Relaxed crystal structures

KNaEuTaO5 (P4/nmm), relaxed in r2SCAN:
{"group": "P4/nmm", "origin": 2, "cell": {"a": 5.683, "c": 8.216}, "sites": [["K", "2a", 0.75, 0.25, 0], ["Na", "2c", 0.25, 0.25, 0.2421], ["Eu", "2b", 0.75, 0.25, 0.5], ["Ta", "2c", 0.25, 0.25, 0.7403], ["O", "2c", 0.25, 0.25, 0.9648], ["O", "8j", 0.0185, 0.0185, 0.6692]]}

CsKLaTaO5 (P4/nmm), relaxed in r2SCAN:
{"group": "P4/nmm", "origin": 2, "cell": {"a": 5.99, "c": 8.949}, "sites": [["Cs", "2a", 0.75, 0.25, 0], ["K", "2c", 0.25, 0.25, 0.2283], ["La", "2b", 0.75, 0.25, 0.5], ["Ta", "2c", 0.25, 0.25, 0.722], ["O", "2c", 0.25, 0.25, 0.9289], ["O", "8j", 0.0291, 0.0291, 0.658]]}

RbKLuTaO5 (P4/nmm), relaxed in r2SCAN:
{"group": "P4/nmm", "origin": 2, "cell": {"a": 5.645, "c": 9.021}, "sites": [["Rb", "2a", 0.75, 0.25, 0], ["K", "2c", 0.25, 0.25, 0.218], ["Lu", "2b", 0.75, 0.25, 0.5], ["Ta", "2c", 0.25, 0.25, 0.7121], ["O", "2c", 0.25, 0.25, 0.9203], ["O", "8j", 0.0195, 0.0195, 0.6447]]}

KLa2TaO6 (P21/c), relaxed in r2SCAN:
{"group": "P2_1/n", "cell": {"a": 5.774, "b": 6.258, "c": 8.578, "beta": 91.5}, "sites": [["La", "4e", 0.4863, 0.0438, 0.2717], ["K", "2a", 0, 0, 0], ["Ta", "2d", 0.5, 0.5, 0], ["O", "4e", 0.2053, 0.3482, 0.0314], ["O", "4e", 0.6351, 0.3902, 0.2023], ["O", "4e", 0.3557, 0.7483, 0.1125]]}

CsKYTaO5 (P4/n), relaxed in r2SCAN:
{"group": "P4/n", "origin": 2, "cell": {"a": 5.887, "c": 8.882}, "sites": [["Cs", "2a", 0.25, 0.75, 0], ["K", "2c", 0.25, 0.25, 0.2305], ["Y", "2b", 0.25, 0.75, 0.5], ["Ta", "2c", 0.25, 0.25, 0.7149], ["O", "2c", 0.25, 0.25, 0.9233], ["O", "8g", 0.0631, -0.0076, 0.6521]]}
